Relaxed structures from a DFT study of Ni on Se's site in free-standing monolayer 1T-PtSe2

They can include metastable forms and reference structures, such as a clean host or a free molecule. Learned potentials proposed many of the starting structures, and made any amorphous part.

A slab (NiPt25Se49, charge +2), relaxed in r2SCAN+rVV10:
75
Lattice="18.4222 0 0 -9.2111 15.9541 0 0 0 19" pbc="T T F"
Se 1.829 1.072 8.097
Se 5.542 1.071 8.133
Se 3.708 4.278 8.145
Se -5.525 13.81 8.133
Se 9.203 13.796 8.146
Se 9.221 1.072 8.204
Se 12.881 1.08 8.224
Se 16.543 1.099 8.179
Se -0.049 4.27 8.179
Se 7.389 4.265 8.195
Se 11.064 4.254 8.225
Se 14.682 4.286 8.211
Se -1.863 7.449 8.224
Se 1.813 7.437 8.212
Se 9.211 7.447 8.224
Se 12.902 7.437 8.224
Se 5.504 7.453 8.229
Se -3.687 10.624 8.204
Se -0.007 10.635 8.215
Se 3.676 10.642 8.231
Se 11.055 10.615 8.196
Se 7.352 10.654 8.23
Se -1.84 13.826 8.189
Se 1.84 13.834 8.215
Se 5.521 13.857 8.212
Pt -0.008 0.043 9.418
Pt 3.682 0.001 9.422
Pt 1.803 3.178 9.417
Pt 7.363 0.006 9.501
Pt 11.046 0.002 9.548
Pt 14.729 0.027 9.542
Pt -1.844 3.192 9.51
Pt 5.522 3.2 9.473
Pt 9.218 3.193 9.537
Pt -0.027 6.377 9.542
Pt 3.662 6.354 9.531
Pt 7.364 6.384 9.54
Pt 11.06 6.379 9.547
Pt -1.847 9.577 9.547
Pt 1.834 9.562 9.545
Pt 9.208 9.578 9.541
Pt 12.897 9.566 9.537
Pt -3.693 12.764 9.501
Pt -0.002 12.765 9.533
Pt 3.69 12.776 9.545
Pt 7.382 12.799 9.533
Pt 11.043 12.764 9.475
Pt 12.896 3.199 9.569
Pt 14.73 6.377 9.568
Pt 5.512 9.582 9.572
Ni 0.003 2.127 10.606
Se 3.632 2.12 10.758
Se 7.345 2.132 10.828
Se 1.8 5.248 10.823
Se 5.518 5.301 10.849
Se -5.543 11.718 10.829
Se -7.389 14.94 10.759
Se -3.713 14.907 10.802
Se 7.409 14.964 10.825
Se 11.049 2.124 10.884
Se 14.781 2.137 10.885
Se -1.828 5.277 10.885
Se 9.209 5.319 10.869
Se 12.892 5.32 10.903
Se -3.684 8.514 10.883
Se -0.008 8.497 10.878
Se 3.672 8.477 10.874
Se 7.372 8.508 10.878
Se 11.052 8.511 10.869
Se -1.854 11.713 10.858
Se 1.848 11.697 10.867
Se 5.548 11.728 10.874
Se 9.222 11.717 10.851
Se -0.017 14.894 10.859
Se 3.69 14.904 10.878

A slab (NiPt25Se49, charge +2, net moment 2 μB), relaxed in r2SCAN+rVV10:
75
Lattice="18.4222 0 0 -9.2111 15.9541 0 0 0 19" pbc="T T F"
Se 1.844 1.06 8.129
Se 16.577 1.069 8.147
Se -0.009 4.261 8.138
Se 5.528 1.06 8.166
Se 9.215 1.067 8.195
Se 12.899 1.068 8.187
Se 3.687 4.261 8.156
Se 7.364 4.253 8.205
Se 11.048 4.253 8.212
Se 14.721 4.264 8.171
Se -1.853 7.447 8.18
Se 9.194 7.445 8.219
Se 12.882 7.444 8.21
Se 1.829 7.45 8.176
Se 5.51 7.452 8.208
Se -3.698 10.628 8.195
Se -0.011 10.639 8.192
Se 3.676 10.645 8.198
Se 7.353 10.645 8.21
Se 11.042 10.631 8.205
Se -5.528 13.82 8.168
Se -1.844 13.823 8.187
Se 1.84 13.833 8.195
Se 5.523 13.839 8.185
Se 9.207 13.817 8.162
Pt 0.005 0.025 9.461
Pt 7.371 0.002 9.508
Pt 11.063 0.007 9.523
Pt 14.748 0.011 9.506
Pt -1.825 3.186 9.47
Pt 1.817 3.176 9.453
Pt 5.501 3.188 9.501
Pt 9.208 3.188 9.539
Pt 12.914 3.197 9.52
Pt -0.007 6.379 9.493
Pt 3.664 6.362 9.509
Pt 7.35 6.379 9.543
Pt 11.043 6.38 9.542
Pt 14.738 6.369 9.514
Pt -1.847 9.571 9.518
Pt 1.839 9.573 9.518
Pt 5.514 9.579 9.543
Pt 9.198 9.578 9.542
Pt 12.888 9.572 9.537
Pt -3.686 12.76 9.509
Pt 0.003 12.766 9.522
Pt 3.69 12.773 9.524
Pt 7.38 12.788 9.516
Pt 11.042 12.777 9.503
Pt -5.528 15.952 9.478
Ni 0 2.128 10.669
Se 3.631 2.116 10.816
Se 7.346 2.131 10.84
Se 14.789 2.13 10.84
Se -1.817 5.286 10.832
Se 1.805 5.271 10.826
Se -3.681 8.494 10.845
Se 0.001 8.494 10.839
Se 3.675 8.485 10.849
Se -5.537 11.715 10.839
Se -1.841 11.7 10.847
Se -7.381 14.934 10.819
Se -3.693 14.898 10.826
Se 0.007 14.9 10.848
Se 3.708 14.906 10.848
Se 7.399 14.943 10.836
Se 11.074 2.137 10.851
Se 5.503 5.304 10.853
Se 9.201 5.32 10.869
Se 12.901 5.318 10.858
Se 7.362 8.508 10.871
Se 11.045 8.51 10.867
Se 1.855 11.7 10.853
Se 5.547 11.719 10.853
Se 9.215 11.717 10.855

A slab (NiPt25Se49, charge +1, net moment 1 μB), relaxed in r2SCAN+rVV10:
75
Lattice="18.4222 0 0 -9.2111 15.9541 0 0 0 19" pbc="T T F"
Se 1.842 1.062 8.147
Se 16.578 1.064 8.15
Se -0.003 4.256 8.149
Se 5.525 1.062 8.187
Se 9.21 1.063 8.207
Se 12.896 1.061 8.187
Se 7.368 4.25 8.206
Se 3.698 4.263 8.166
Se 11.053 4.25 8.205
Se 14.724 4.262 8.167
Se -1.841 7.447 8.186
Se 1.838 7.447 8.186
Se 5.522 7.448 8.204
Se 9.21 7.446 8.205
Se 12.899 7.449 8.204
Se -3.684 10.638 8.206
Se -0.001 10.638 8.207
Se 3.682 10.638 8.206
Se 7.364 10.639 8.203
Se 11.056 10.639 8.203
Se -5.526 13.83 8.187
Se -1.842 13.827 8.208
Se 1.84 13.827 8.208
Se 5.523 13.83 8.187
Se 9.21 13.812 8.165
Pt -0.001 0.019 9.469
Pt 3.677 0.005 9.5
Pt 7.364 0.003 9.526
Pt 11.056 0.003 9.526
Pt 14.743 0.005 9.502
Pt -1.826 3.182 9.471
Pt 1.824 3.181 9.466
Pt 5.506 3.192 9.512
Pt 9.211 3.189 9.534
Pt 12.914 3.192 9.512
Pt -3.677 6.366 9.511
Pt -0.002 6.376 9.5
Pt 3.675 6.365 9.511
Pt 7.365 6.381 9.527
Pt 11.055 6.381 9.527
Pt -5.526 9.575 9.533
Pt -1.843 9.569 9.525
Pt 1.841 9.569 9.525
Pt 5.523 9.575 9.533
Pt 9.21 9.577 9.526
Pt -3.689 12.766 9.526
Pt -0.001 12.764 9.533
Pt 3.687 12.766 9.526
Pt 7.378 12.78 9.511
Pt 11.042 12.78 9.511
Ni -0.001 2.127 10.663
Se 3.634 2.125 10.832
Se 7.35 2.135 10.844
Se 11.071 2.136 10.844
Se 14.784 2.124 10.835
Se -1.817 5.281 10.833
Se 1.814 5.279 10.831
Se 5.516 5.314 10.847
Se 12.904 5.314 10.847
Se -3.683 8.49 10.843
Se -0.001 8.492 10.843
Se 3.681 8.49 10.843
Se -5.544 11.713 10.843
Se 5.542 11.713 10.844
Se 9.21 11.711 10.846
Se -7.391 14.933 10.832
Se -3.702 14.901 10.842
Se 3.699 14.9 10.843
Se 7.389 14.933 10.833
Se 9.21 5.322 10.853
Se 7.371 8.508 10.853
Se 11.049 8.508 10.852
Se -1.849 11.697 10.852
Se 1.847 11.697 10.852
Se -0.001 14.898 10.852

A slab (NiPt25Se49, charge +1, net moment 3 μB), relaxed in r2SCAN+rVV10:
75
Lattice="18.4222 0 0 -9.2111 15.9541 0 0 0 19" pbc="T T F"
Se 9.207 13.666 8.09
Se 1.821 1.059 8.205
Se 5.514 1.069 8.221
Se 9.213 1.076 8.237
Se 12.918 1.082 8.227
Se 16.625 1.084 8.227
Se -0.01 4.292 8.177
Se 3.709 4.28 8.189
Se 14.672 4.305 8.171
Se 5.514 7.445 8.244
Se 9.184 7.421 8.242
Se 12.863 7.446 8.221
Se -1.863 7.472 8.199
Se 1.838 7.465 8.206
Se -3.706 10.64 8.211
Se 3.687 10.649 8.225
Se 7.344 10.617 8.222
Se 11.035 10.604 8.203
Se -0.005 10.655 8.209
Se -5.533 13.822 8.196
Se -1.845 13.839 8.213
Se 1.851 13.847 8.214
Se 5.538 13.851 8.212
Se 7.36 4.243 8.258
Se 11.036 4.244 8.253
Pt 7.366 0.01 9.547
Pt 11.073 0.018 9.548
Pt 14.77 0.02 9.543
Pt -1.822 3.246 9.501
Pt 1.805 3.211 9.484
Pt -3.697 6.4 9.534
Pt -0.014 6.41 9.517
Pt 3.66 6.376 9.549
Pt -1.849 9.595 9.536
Pt 1.839 9.589 9.541
Pt 9.195 9.56 9.549
Pt 12.883 9.574 9.547
Pt 11.046 12.742 9.51
Pt -3.687 12.77 9.535
Pt 0.009 12.783 9.537
Pt 3.7 12.785 9.542
Pt 7.38 12.761 9.525
Pt -9.19 15.924 9.534
Pt -5.539 15.947 9.528
Pt 5.49 3.19 9.559
Pt 9.205 3.186 9.588
Pt 12.918 3.206 9.559
Pt 7.346 6.371 9.582
Pt 11.038 6.377 9.568
Pt 5.512 9.576 9.571
Ni -0.022 2.101 10.654
Se -1.838 5.335 10.843
Se 1.796 5.301 10.849
Se -7.375 14.87 10.844
Se 3.607 2.122 10.857
Se 7.341 2.126 10.894
Se 11.078 2.135 10.895
Se 14.803 2.153 10.866
Se 5.492 5.312 10.897
Se 9.201 5.32 10.91
Se 12.904 5.336 10.883
Se -3.676 8.523 10.872
Se -0.004 8.527 10.862
Se 3.661 8.503 10.885
Se 7.359 8.508 10.895
Se 11.047 8.514 10.881
Se -5.526 11.714 10.866
Se -1.833 11.721 10.865
Se 1.856 11.719 10.866
Se 5.538 11.72 10.879
Se 9.217 11.693 10.856
Se -3.691 14.898 10.864
Se 0.013 14.909 10.87
Se 3.715 14.912 10.869
Se 7.405 14.893 10.857

A slab (NiPt25Se49), relaxed in r2SCAN+rVV10:
75
Lattice="18.4222 0 0 -9.2111 15.9541 0 0 0 19" pbc="T T F"
Se 1.84 1.065 8.116
Se 16.583 1.065 8.116
Se 0 4.252 8.118
Se 5.531 1.071 8.182
Se 9.212 1.073 8.211
Se 12.892 1.07 8.181
Se 3.725 4.278 8.155
Se 7.375 4.255 8.231
Se 11.048 4.256 8.23
Se 14.699 4.277 8.154
Se -1.849 7.445 8.181
Se 1.851 7.445 8.182
Se 5.532 7.449 8.23
Se 9.212 7.445 8.245
Se 12.892 7.45 8.23
Se -3.692 10.632 8.211
Se 0.001 10.634 8.196
Se 3.693 10.632 8.211
Se 7.368 10.63 8.229
Se 11.055 10.63 8.229
Se -5.531 13.82 8.182
Se -1.843 13.828 8.196
Se 1.844 13.828 8.196
Se 5.531 13.82 8.181
Se 9.211 13.781 8.153
Pt 0 0.045 9.423
Pt -1.802 3.168 9.425
Pt 1.803 3.168 9.424
Pt 3.673 0.007 9.477
Pt 7.364 0.003 9.52
Pt 11.059 0.003 9.52
Pt 14.75 0.007 9.476
Pt 5.506 3.19 9.522
Pt 12.918 3.19 9.521
Pt -3.673 6.364 9.521
Pt 0 6.369 9.477
Pt 3.674 6.364 9.521
Pt -1.841 9.567 9.519
Pt 1.842 9.567 9.52
Pt -7.379 12.782 9.521
Pt -3.689 12.767 9.52
Pt 0 12.763 9.519
Pt 3.69 12.767 9.52
Pt 7.379 12.782 9.52
Pt 9.212 3.188 9.554
Pt 7.365 6.379 9.561
Pt 11.058 6.379 9.56
Pt -5.524 9.574 9.554
Pt 5.525 9.574 9.554
Pt 9.212 9.577 9.56
Ni 0.001 2.127 10.623
Se 3.613 2.123 10.805
Se 14.809 2.122 10.804
Se -1.803 5.26 10.803
Se 1.804 5.26 10.804
Se 0 8.485 10.83
Se -1.843 11.699 10.843
Se 1.844 11.699 10.843
Se -3.705 14.903 10.829
Se 0.001 14.892 10.842
Se 3.706 14.903 10.829
Se -7.4 14.953 10.803
Se 7.401 14.953 10.803
Se 7.348 2.122 10.857
Se 11.075 2.122 10.857
Se 5.506 5.306 10.862
Se 9.212 5.314 10.884
Se 12.918 5.306 10.861
Se -3.669 8.493 10.856
Se 3.67 8.494 10.856
Se 7.366 8.511 10.884
Se 11.057 8.511 10.883
Se -5.532 11.721 10.857
Se 5.533 11.721 10.856
Se 9.211 11.724 10.861

A slab (NiPt25Se49, net moment 2 μB), relaxed in r2SCAN+rVV10:
75
Lattice="18.4222 0 0 -9.2111 15.9541 0 0 0 19" pbc="T T F"
Se 9.209 13.659 8.097
Se 1.81 1.063 8.232
Se 5.513 1.071 8.24
Se 12.91 1.071 8.24
Se 16.617 1.066 8.236
Se -0.002 4.283 8.187
Se 3.728 4.285 8.191
Se 14.684 4.291 8.182
Se 5.531 7.446 8.236
Se 9.208 7.428 8.238
Se 12.886 7.448 8.231
Se -1.849 7.464 8.21
Se 1.848 7.463 8.213
Se -3.692 10.644 8.229
Se 3.69 10.644 8.232
Se 7.359 10.616 8.219
Se 11.058 10.616 8.216
Se 0 10.652 8.225
Se -5.529 13.835 8.219
Se -1.844 13.84 8.233
Se 1.845 13.84 8.234
Se 5.53 13.836 8.222
Se 9.211 1.073 8.251
Se 7.372 4.244 8.258
Se 11.046 4.244 8.256
Pt -1.818 3.228 9.502
Pt 1.813 3.221 9.501
Pt -3.682 6.386 9.541
Pt -0.002 6.402 9.525
Pt 3.677 6.383 9.546
Pt -1.844 9.585 9.546
Pt 1.842 9.584 9.548
Pt 9.209 9.565 9.545
Pt 7.376 12.755 9.526
Pt 11.045 12.754 9.523
Pt 3.665 0.003 9.55
Pt 7.361 0.008 9.564
Pt 11.062 0.009 9.564
Pt 14.759 0.005 9.551
Pt 5.501 3.196 9.565
Pt 9.21 3.188 9.589
Pt 12.918 3.197 9.562
Pt 7.364 6.377 9.57
Pt 11.054 6.378 9.567
Pt -5.527 9.574 9.557
Pt 5.524 9.573 9.561
Pt -3.691 12.773 9.55
Pt 0 12.776 9.555
Pt 3.69 12.774 9.552
Pt 9.216 15.924 9.56
Ni -0.007 2.101 10.66
Se -1.824 5.318 10.849
Se 3.617 2.136 10.87
Se 7.347 2.129 10.899
Se 11.074 2.13 10.898
Se 14.801 2.14 10.869
Se 1.816 5.312 10.852
Se 5.508 5.322 10.888
Se 9.21 5.323 10.903
Se 12.91 5.324 10.884
Se -3.675 8.509 10.876
Se -0.002 8.52 10.867
Se 3.672 8.507 10.88
Se 7.368 8.511 10.882
Se 11.052 8.511 10.88
Se -5.535 11.713 10.873
Se -1.846 11.709 10.875
Se 1.845 11.71 10.876
Se 5.534 11.713 10.876
Se 9.211 11.696 10.856
Se -7.385 14.878 10.865
Se -3.7 14.898 10.877
Se 0 14.901 10.883
Se 3.701 14.9 10.877
Se 7.389 14.882 10.866

A slab (NiPt25Se49), relaxed in HSE06:
75
Lattice="18.4601 0 0 -9.23 15.9869 0 0 0 19" pbc="T T F"
Se 1.841 1.068 8.146
Se 16.618 1.068 8.146
Se -0.001 4.258 8.147
Se 5.542 1.073 8.203
Se 9.23 1.074 8.228
Se 12.919 1.073 8.204
Se 3.726 4.283 8.178
Se 7.388 4.264 8.246
Se 11.073 4.264 8.246
Se 14.734 4.283 8.179
Se -1.853 7.46 8.203
Se 1.853 7.46 8.203
Se 5.54 7.464 8.246
Se 12.92 7.464 8.245
Se -3.699 10.654 8.228
Se 0 10.657 8.215
Se 3.699 10.654 8.229
Se 7.382 10.655 8.247
Se 11.077 10.655 8.245
Se -5.542 13.849 8.203
Se 5.542 13.849 8.204
Se 9.23 13.814 8.177
Se -1.847 13.856 8.214
Se 1.848 13.857 8.215
Se 9.23 7.461 8.257
Pt 0 0.04 9.427
Pt -1.811 3.177 9.429
Pt 1.81 3.176 9.429
Pt 3.68 0.007 9.478
Pt 7.379 0.002 9.517
Pt 11.081 0.003 9.518
Pt 14.78 0.007 9.479
Pt 5.519 3.197 9.52
Pt 9.23 3.195 9.548
Pt 12.941 3.197 9.52
Pt -3.682 6.379 9.52
Pt 0 6.381 9.478
Pt 3.681 6.378 9.52
Pt -5.536 9.594 9.547
Pt -1.846 9.587 9.517
Pt 1.845 9.587 9.517
Pt 5.536 9.594 9.548
Pt -7.393 12.807 9.519
Pt -3.696 12.793 9.517
Pt 0 12.79 9.516
Pt 3.696 12.793 9.518
Pt 7.393 12.807 9.52
Pt 7.38 6.393 9.552
Pt 11.08 6.393 9.552
Pt 9.23 9.597 9.552
Ni -0.001 2.129 10.644
Se 3.627 2.126 10.785
Se 7.366 2.127 10.83
Se 11.094 2.127 10.831
Se 14.833 2.126 10.786
Se -1.809 5.275 10.785
Se 1.809 5.275 10.784
Se 5.519 5.318 10.835
Se 12.94 5.319 10.835
Se -3.679 8.513 10.83
Se 0 8.505 10.806
Se 3.678 8.513 10.83
Se -5.543 11.742 10.83
Se -1.847 11.723 10.818
Se 1.847 11.723 10.819
Se 5.543 11.742 10.832
Se 9.23 11.745 10.835
Se -3.711 14.932 10.805
Se 0 14.922 10.818
Se 3.71 14.932 10.806
Se -7.412 14.98 10.784
Se 7.413 14.981 10.785
Se 9.23 5.326 10.854
Se 7.381 8.528 10.854
Se 11.079 8.528 10.854

A slab (NiPt25Se49, net moment 2 μB), relaxed in HSE06:
75
Lattice="18.4601 0 0 -9.23 15.9869 0 0 0 19" pbc="T T F"
Se 9.233 13.724 8.136
Se 1.848 1.067 8.201
Se 5.541 1.071 8.233
Se 9.235 1.072 8.25
Se 12.935 1.074 8.233
Se 16.654 1.089 8.222
Se 0.001 4.275 8.198
Se 3.702 4.27 8.226
Se 14.683 4.317 8.159
Se -1.849 7.471 8.217
Se 1.853 7.465 8.231
Se 12.905 7.466 8.233
Se 7.372 10.639 8.244
Se 11.076 10.634 8.229
Se -3.695 10.656 8.232
Se 0.007 10.664 8.233
Se 3.7 10.659 8.246
Se -5.533 13.85 8.215
Se -1.839 13.861 8.233
Se 1.857 13.863 8.237
Se 5.55 13.862 8.229
Se 7.376 4.256 8.264
Se 11.06 4.257 8.253
Se 9.216 7.447 8.252
Se 5.531 7.454 8.26
Pt 7.385 0.002 9.541
Pt 11.09 0.006 9.54
Pt 14.797 0.015 9.52
Pt -1.83 3.236 9.488
Pt 1.82 3.192 9.483
Pt 5.514 3.194 9.55
Pt 12.936 3.206 9.532
Pt -3.696 6.399 9.518
Pt -0.005 6.4 9.514
Pt 3.678 6.38 9.547
Pt 11.071 6.391 9.548
Pt -5.538 9.591 9.542
Pt -1.844 9.596 9.53
Pt 1.848 9.595 9.539
Pt 9.227 9.585 9.543
Pt -3.69 12.791 9.529
Pt 0.007 12.795 9.536
Pt 3.705 12.798 9.537
Pt 7.397 12.788 9.522
Pt 11.076 12.778 9.511
Pt -9.197 15.974 9.485
Pt -5.543 15.982 9.513
Pt 9.226 3.193 9.566
Pt 7.375 6.387 9.564
Pt 5.533 9.589 9.56
Ni -0.028 2.11 10.763
Se 3.631 2.115 10.83
Se 14.82 2.15 10.816
Se -1.841 5.328 10.811
Se 1.804 5.295 10.83
Se 12.932 5.334 10.836
Se -3.681 8.524 10.838
Se -0.003 8.526 10.832
Se 11.077 8.526 10.846
Se -5.537 11.733 10.835
Se -1.843 11.727 10.833
Se 1.854 11.73 10.839
Se 5.548 11.735 10.846
Se 9.238 11.724 10.827
Se -7.39 14.92 10.803
Se -3.699 14.92 10.831
Se 0.007 14.926 10.84
Se 3.718 14.935 10.831
Se 7.426 14.943 10.808
Se 7.363 2.127 10.854
Se 11.094 2.133 10.85
Se 5.52 5.32 10.864
Se 9.228 5.329 10.864
Se 3.678 8.513 10.852
Se 7.383 8.523 10.86

A slab (NiPt25Se49), relaxed in HSE06:
75
Lattice="18.4601 0 0 -9.23 15.9869 0 0 0 19" pbc="T T F"
Se 1.836 1.073 8.173
Se 5.54 1.072 8.204
Se 9.23 1.073 8.223
Se 12.92 1.071 8.202
Se 16.624 1.072 8.171
Se 0.001 4.251 8.174
Se 3.755 4.3 8.161
Se 7.393 4.265 8.234
Se 11.067 4.265 8.233
Se 14.705 4.3 8.157
Se -1.85 7.46 8.203
Se 1.852 7.46 8.204
Se 5.544 7.468 8.234
Se 9.23 7.461 8.241
Se 12.917 7.468 8.234
Se 7.381 10.649 8.233
Se 11.08 10.65 8.233
Se -3.698 10.655 8.223
Se 0 10.657 8.212
Se 3.698 10.654 8.223
Se 9.23 13.782 8.157
Se -5.541 13.852 8.203
Se -1.847 13.856 8.212
Se 1.847 13.856 8.212
Se 5.542 13.851 8.202
Pt 0 0.017 9.45
Pt 3.683 0.006 9.487
Pt 7.38 0.002 9.514
Pt 11.08 0.002 9.514
Pt 14.778 0.006 9.486
Pt -1.831 3.189 9.45
Pt 1.832 3.189 9.454
Pt 5.528 3.2 9.513
Pt 9.23 3.195 9.54
Pt 12.933 3.2 9.511
Pt 0 6.384 9.488
Pt 3.689 6.385 9.513
Pt 7.383 6.394 9.539
Pt 11.078 6.394 9.539
Pt 14.772 6.385 9.512
Pt -5.535 9.594 9.54
Pt -1.845 9.588 9.515
Pt 1.846 9.588 9.515
Pt 5.536 9.594 9.54
Pt 9.23 9.594 9.539
Pt -3.695 12.793 9.514
Pt 0 12.79 9.514
Pt 3.696 12.792 9.514
Pt 7.392 12.798 9.511
Pt 11.069 12.798 9.511
Ni -0.001 2.131 10.697
Se 3.648 2.131 10.791
Se 7.369 2.127 10.827
Se 11.092 2.127 10.826
Se 14.813 2.131 10.789
Se -1.823 5.29 10.789
Se 1.823 5.291 10.791
Se 5.528 5.323 10.827
Se 9.231 5.328 10.843
Se 12.934 5.323 10.826
Se -3.68 8.515 10.827
Se 0 8.511 10.807
Se 3.681 8.516 10.827
Se 7.383 8.528 10.843
Se 11.077 8.527 10.843
Se -5.542 11.74 10.827
Se -1.847 11.724 10.815
Se 1.847 11.724 10.815
Se 5.542 11.74 10.826
Se 9.23 11.737 10.825
Se -3.705 14.929 10.807
Se 0 14.923 10.815
Se 3.705 14.929 10.806
Se -7.407 14.961 10.788
Se 7.406 14.96 10.788

A slab (NiPt25Se49, charge -1, net moment 1 μB), relaxed in r2SCAN+rVV10:
75
Lattice="18.4222 0 0 -9.2111 15.9541 0 0 0 19" pbc="T T F"
Se 9.21 13.59 8.073
Se 1.814 1.083 8.208
Se 5.522 1.082 8.234
Se 12.899 1.082 8.234
Se 16.609 1.085 8.209
Se -0.001 4.278 8.191
Se 3.764 4.312 8.176
Se 14.65 4.316 8.171
Se -1.854 7.463 8.224
Se 1.853 7.462 8.225
Se -3.698 10.638 8.245
Se 3.696 10.638 8.246
Se 7.36 10.611 8.248
Se 11.059 10.611 8.247
Se -0.001 10.65 8.226
Se -5.535 13.828 8.22
Se -1.846 13.842 8.229
Se 1.845 13.842 8.229
Se 5.534 13.829 8.221
Se 9.21 1.082 8.256
Se 7.38 4.254 8.275
Se 11.038 4.254 8.274
Se 9.209 7.435 8.271
Se 5.536 7.451 8.259
Se 12.883 7.452 8.258
Pt 0.001 0.011 9.504
Pt 3.662 0.011 9.53
Pt 14.76 0.012 9.53
Pt -1.811 3.219 9.49
Pt 1.809 3.216 9.489
Pt -0.001 6.398 9.529
Pt 7.374 12.757 9.539
Pt 11.047 12.757 9.539
Pt 7.36 0.01 9.563
Pt 11.062 0.011 9.562
Pt 5.505 3.199 9.57
Pt 9.21 3.19 9.605
Pt 12.915 3.199 9.569
Pt -3.681 6.387 9.56
Pt 3.677 6.385 9.562
Pt 7.364 6.38 9.595
Pt 11.055 6.381 9.594
Pt -5.525 9.574 9.585
Pt -1.844 9.585 9.555
Pt 1.842 9.584 9.556
Pt 5.523 9.573 9.586
Pt 9.21 9.57 9.577
Pt -3.692 12.776 9.552
Pt -0.001 12.777 9.552
Pt 3.691 12.776 9.553
Ni -0.003 2.123 10.671
Se 14.807 2.139 10.849
Se -1.817 5.303 10.85
Se -7.405 14.905 10.825
Se 7.406 14.907 10.825
Se 3.612 2.137 10.851
Se 7.345 2.121 10.911
Se 11.075 2.122 10.91
Se 1.812 5.301 10.851
Se 5.504 5.319 10.902
Se 9.21 5.32 10.927
Se 12.915 5.32 10.9
Se -3.658 8.508 10.905
Se -0.001 8.52 10.874
Se 3.656 8.508 10.906
Se 7.363 8.515 10.911
Se 11.057 8.515 10.91
Se -5.523 11.724 10.897
Se -1.843 11.714 10.877
Se 1.841 11.715 10.877
Se 5.522 11.724 10.898
Se 9.21 11.711 10.871
Se -3.705 14.903 10.87
Se -0.001 14.899 10.882
Se 3.704 14.904 10.87

A slab (NiPt25Se49, charge -1, net moment 3 μB), relaxed in r2SCAN+rVV10:
75
Lattice="18.4222 0 0 -9.2111 15.9541 0 0 0 19" pbc="T T F"
Se 3.834 4.341 8.107
Se 14.586 4.335 8.111
Se 9.204 13.656 8.112
Se 1.82 1.065 8.225
Se 5.524 1.067 8.22
Se 9.208 1.072 8.236
Se 12.892 1.067 8.224
Se 16.592 1.07 8.232
Se -0.009 4.236 8.224
Se 7.385 4.256 8.236
Se 11.03 4.256 8.235
Se -1.852 7.444 8.218
Se 1.844 7.443 8.219
Se 9.206 7.444 8.238
Se 5.535 7.46 8.235
Se 12.878 7.46 8.233
Se -3.697 10.631 8.233
Se -0.004 10.634 8.218
Se 3.689 10.631 8.236
Se 7.358 10.617 8.235
Se 11.056 10.616 8.233
Se -5.534 13.821 8.22
Se -1.848 13.826 8.219
Se 1.84 13.827 8.22
Se 5.526 13.823 8.224
Pt 3.675 0.001 9.535
Pt 7.362 0 9.547
Pt 11.052 0 9.549
Pt 14.741 0.003 9.542
Pt 1.851 3.197 9.508
Pt 5.526 3.195 9.54
Pt 12.888 3.195 9.541
Pt 16.555 3.204 9.52
Pt -0.005 6.374 9.533
Pt 3.686 6.381 9.539
Pt 14.727 6.38 9.537
Pt -1.846 9.568 9.546
Pt 1.837 9.569 9.546
Pt -3.691 12.764 9.547
Pt -0.004 12.762 9.544
Pt 3.682 12.764 9.549
Pt 7.367 12.756 9.542
Pt 11.045 12.757 9.538
Pt 9.209 15.928 9.523
Pt 9.208 3.188 9.572
Pt 7.366 6.381 9.56
Pt 11.048 6.381 9.56
Pt 5.522 9.573 9.572
Pt 9.207 9.57 9.56
Pt 12.892 9.572 9.57
Ni -0.007 2.122 10.648
Se 3.66 2.139 10.837
Se 14.75 2.139 10.849
Se -1.847 5.299 10.843
Se 1.839 5.293 10.836
Se -7.389 14.897 10.846
Se 7.351 2.113 10.891
Se 11.064 2.113 10.893
Se 5.517 5.314 10.868
Se 9.207 5.316 10.89
Se 12.896 5.315 10.869
Se -3.672 8.501 10.887
Se -0.004 8.504 10.865
Se 3.662 8.503 10.89
Se 7.364 8.509 10.89
Se 11.05 8.508 10.889
Se -5.528 11.716 10.888
Se -1.845 11.699 10.869
Se 1.836 11.699 10.87
Se 5.519 11.718 10.893
Se 9.207 11.704 10.87
Se -3.691 14.891 10.867
Se -0.004 14.887 10.87
Se 3.683 14.891 10.87
Se 7.384 14.897 10.851

A slab (NiPt25Se49, charge -1, net moment 1 μB), relaxed in HSE06:
75
Lattice="18.4601 0 0 -9.23 15.9869 0 0 0 19" pbc="T T F"
Se 9.23 13.573 8.081
Se 3.788 4.327 8.206
Se 14.669 4.329 8.204
Se 1.814 1.091 8.268
Se 5.534 1.082 8.274
Se 9.23 1.081 8.292
Se 12.927 1.082 8.274
Se 16.647 1.092 8.269
Se 0 4.279 8.252
Se 7.398 4.259 8.309
Se 11.061 4.259 8.309
Se 9.23 7.441 8.3
Se -1.857 7.473 8.264
Se 1.857 7.473 8.264
Se 5.552 7.463 8.292
Se 12.908 7.463 8.291
Se 7.373 10.62 8.277
Se 11.086 10.62 8.276
Se -3.704 10.656 8.277
Se 0 10.669 8.26
Se 3.704 10.656 8.278
Se -5.545 13.854 8.255
Se -1.849 13.869 8.262
Se 1.849 13.869 8.263
Se 5.545 13.854 8.255
Pt 3.67 0.006 9.55
Pt -1.83 3.232 9.523
Pt 1.83 3.231 9.522
Pt 7.387 12.767 9.544
Pt 11.074 12.767 9.544
Pt 9.231 15.97 9.521
Pt 7.376 0.007 9.577
Pt 11.085 0.007 9.577
Pt 14.791 0.007 9.55
Pt 5.522 3.203 9.586
Pt 9.23 3.193 9.619
Pt 12.937 3.204 9.585
Pt -3.692 6.402 9.575
Pt 0 6.409 9.553
Pt 3.692 6.401 9.576
Pt 7.383 6.39 9.607
Pt 11.077 6.39 9.606
Pt -5.535 9.588 9.597
Pt -1.846 9.602 9.569
Pt 1.846 9.602 9.569
Pt 5.535 9.588 9.597
Pt 9.23 9.581 9.583
Pt -3.698 12.798 9.564
Pt 0 12.8 9.563
Pt 3.698 12.798 9.564
Ni -0.001 2.1 10.708
Se -7.415 14.912 10.814
Se 7.416 14.913 10.814
Se 3.636 2.137 10.852
Se 7.364 2.122 10.904
Se 11.096 2.122 10.904
Se 14.824 2.138 10.852
Se -1.829 5.327 10.852
Se 1.828 5.325 10.852
Se 5.52 5.33 10.894
Se 9.23 5.327 10.919
Se 12.939 5.33 10.893
Se -3.666 8.528 10.897
Se 0 8.54 10.868
Se 3.666 8.527 10.897
Se 7.381 8.528 10.9
Se 11.079 8.528 10.899
Se -5.528 11.738 10.888
Se -1.844 11.736 10.867
Se 1.845 11.736 10.867
Se 5.528 11.738 10.888
Se 9.23 11.725 10.851
Se -3.708 14.926 10.862
Se 0 14.924 10.873
Se 3.709 14.927 10.862
